Relaxed point defects in ZrO2 (Pca21)

Each is one defect in a periodic cell, named by the atoms that it adds and removes. Nearby atoms may have rearranged, and its site needn't be the most stable one. Unless it was free, the lattice is the bulk crystal's, which may come from another functional.

One interstitial K atom (KO48Zr24, net moment 1 μB), relaxed in r2SCAN with the lattice free:
73
Lattice="5.3367 -5.0985 -5.1717 5.2927 -5.0971 5.1246 -21.3069 5.0477 0.0919" pbc="T T T"
O 4.072 -5.006 -3.799
O -14.529 -0.304 -3.709
O -7.101 -2.38 -3.515
O -4.534 -2.872 -3.289
O 0.742 -2.873 -3.321
O -1.897 -2.234 -3.272
Zr 5.199 -6.358 -2.568
Zr -2.794 -3.92 -2.577
Zr 2.47 -3.917 -2.541
Zr -5.494 -1.249 -2.499
Zr -10.625 -1.35 -2.394
Zr -13.497 1.192 -2.269
O -8.823 -2.309 -1.387
O -4.095 -5.367 -1.252
O 1.176 -5.273 -1.279
O 3.826 -4.964 -1.26
O -1.437 -4.914 -1.273
O -6.743 0.202 -1.287
O -14.807 -0.227 -1.17
O -4.136 -0.226 -1.236
O -9.536 0.047 -1.222
O -12.146 0.056 -1.23
O 7.228 -7.992 -0.807
O 4.604 -7.332 -0.751
O -3.352 -2.941 -0.754
O 1.891 -2.845 -0.793
O -16.73 2.729 -0.784
O -11.415 -2.333 -0.696
O -6.077 -2.3 -0.72
O -0.708 -2.209 -0.69
O -14.067 2.169 -0.645
Zr -2.46 -6.284 -0.003
Zr 2.816 -6.31 0.033
Zr -5.043 -4.002 0.034
Zr 0.151 -3.942 0.016
Zr -2.551 -1.264 0.048
Zr -7.891 -0.984 0.004
Zr -5.139 1.193 0.034
Zr -13.177 -1.283 0.061
Zr -15.903 1.078 0.072
Zr -10.554 1.25 0.126
Zr -10.752 -4.03 0.171
K -7.931 -3.684 0.21
Zr -18.373 3.715 0.193
O -3.731 -5.286 1.347
O 1.468 -5.288 1.297
O -6.315 -5.142 1.288
O -1.163 -5.001 1.289
O 4.129 -4.962 1.343
O -3.878 -0.171 1.322
O -11.889 0.076 1.3
O -6.542 0.209 1.316
O -14.542 -0.292 1.377
O -9.258 -0.181 1.366
O -15.267 2.169 1.681
O -9.928 -2.922 1.788
O -4.564 -2.85 1.76
O 0.727 -2.926 1.837
O -12.574 -2.375 1.789
O -1.916 -2.266 1.83
O -17.861 2.722 1.922
O -7.308 -2.188 1.976
Zr -13.538 1.197 2.468
Zr 5.171 -6.301 2.636
Zr 2.475 -3.956 2.586
Zr -2.85 -3.864 2.627
Zr -10.862 -1.24 2.61
Zr -5.521 -1.216 2.564
O -12.158 0.042 3.831
O 3.753 -4.981 3.922
O -14.897 0.039 3.951
O -6.083 -2.258 4.327
O -3.407 -2.829 4.433
